Relaxed structures: Au(001) on Mo2C(110) (ζ-Fe2N structure)

The metal film is strained to fit the substrate, and the learned potential PET-MAD placed it. DFT then relaxed the substrate's upper half and the film's two nearest planes, with the rest of the film rigid.

The substrate's slab alone (24 C and 48 Mo atoms), relaxed in r2SCAN+rVV10:
72
Lattice="-7.6644 5.1975 0 -7.6644 -5.1975 0 0 0 28.9525" pbc="T T F"
Mo -7.199 -4.809 5.5
Mo -7.199 0.388 5.5
Mo -11.03 2.209 5.5
Mo -3.366 2.209 5.5
C -6.528 -1.41 5.952
C -10.361 -1.188 5.951
C -2.696 -1.188 5.951
C -6.528 3.788 5.952
Mo -8.489 -2.085 6.355
Mo -12.32 -0.514 6.356
Mo -4.656 -0.514 6.356
Mo -8.489 3.112 6.355
Mo -5.802 -2.974 7.127
Mo -9.634 0.374 7.127
Mo -1.97 0.374 7.127
Mo -5.802 2.224 7.127
C -7.717 -3.892 7.167
C -11.549 1.293 7.166
C -7.717 1.306 7.167
C -3.885 1.293 7.166
Mo -10.766 -2.167 8.102
Mo -14.597 -0.432 8.102
Mo -6.932 -0.432 8.102
Mo -10.766 3.03 8.102
Mo -8.235 -2.992 8.992
Mo -12.068 0.393 8.992
Mo -4.404 0.393 8.992
Mo -8.235 2.206 8.992
Mo -5.556 -2.185 9.909
Mo -9.388 -0.414 9.909
Mo -1.724 -0.414 9.909
Mo -5.556 3.013 9.909
C -11.317 -1.299 9.95
C -7.485 -1.299 9.95
C -3.652 -1.299 9.95
C -7.485 3.898 9.95
C -8.639 -3.893 10.86
Mo -10.572 -3.02 10.868
Mo -14.405 0.42 10.868
Mo -6.74 0.42 10.868
C -12.472 1.294 10.86
C -8.639 1.304 10.86
C -4.807 1.294 10.86
Mo -10.572 2.178 10.868
Mo -7.9 -2.202 11.816
Mo -11.732 -0.398 11.815
Mo -4.068 -0.398 11.815
Mo -7.9 2.996 11.816
Mo -5.368 -3.035 12.701
Mo -9.199 0.436 12.701
Mo -1.535 0.436 12.701
Mo -5.368 2.163 12.701
C -12.252 -1.296 13.638
C -8.42 -1.303 13.639
C -4.588 -1.296 13.638
C -8.42 3.895 13.639
Mo -10.332 -2.222 13.682
Mo -14.164 -0.378 13.683
Mo -6.5 -0.378 13.683
Mo -10.332 2.976 13.682
Mo -7.649 -3.115 14.449
Mo -11.481 0.516 14.449
Mo -3.816 0.516 14.449
Mo -7.649 2.082 14.449
C -9.611 -3.784 14.854
C -13.443 1.185 14.854
C -5.779 1.185 14.854
C -9.611 1.413 14.854
Mo -5.109 -2.212 15.303
Mo -8.943 -0.387 15.304
Mo -1.279 -0.387 15.304
Mo -5.109 2.985 15.303

The strained film alone (36 Au atoms), relaxed in r2SCAN+rVV10:
36
Lattice="-7.6644 5.1975 0 -7.6644 -5.1975 0 0 0 28.9525" pbc="T T F"
Au -5.669 -3.19 17.787
Au -8.224 -1.457 17.787
Au -3.966 -0.88 17.787
Au -10.778 0.275 17.787
Au -6.52 0.853 17.787
Au -2.262 1.43 17.787
Au -9.075 2.585 17.787
Au -4.817 3.163 17.787
Au -7.372 4.895 17.787
Au -7.796 -3.477 19.724
Au -10.351 -1.745 19.724
Au -6.093 -1.167 19.724
Au -1.835 -0.59 19.724
Au -12.905 -0.012 19.724
Au -8.647 0.565 19.724
Au -4.389 1.143 19.724
Au -11.202 2.298 19.724
Au -6.944 2.875 19.724
Au -5.661 -3.184 21.685
Au -8.216 -1.452 21.685
Au -3.958 -0.874 21.685
Au -10.771 0.281 21.685
Au -6.513 0.858 21.685
Au -2.255 1.436 21.685
Au -9.068 2.591 21.685
Au -4.81 3.168 21.685
Au -7.365 4.901 21.685
Au -7.79 -3.473 23.735
Au -10.345 -1.741 23.735
Au -6.087 -1.163 23.735
Au -1.829 -0.586 23.735
Au -12.9 -0.008 23.735
Au -8.642 0.569 23.735
Au -4.384 1.147 23.735
Au -11.197 2.302 23.735
Au -6.939 2.879 23.735
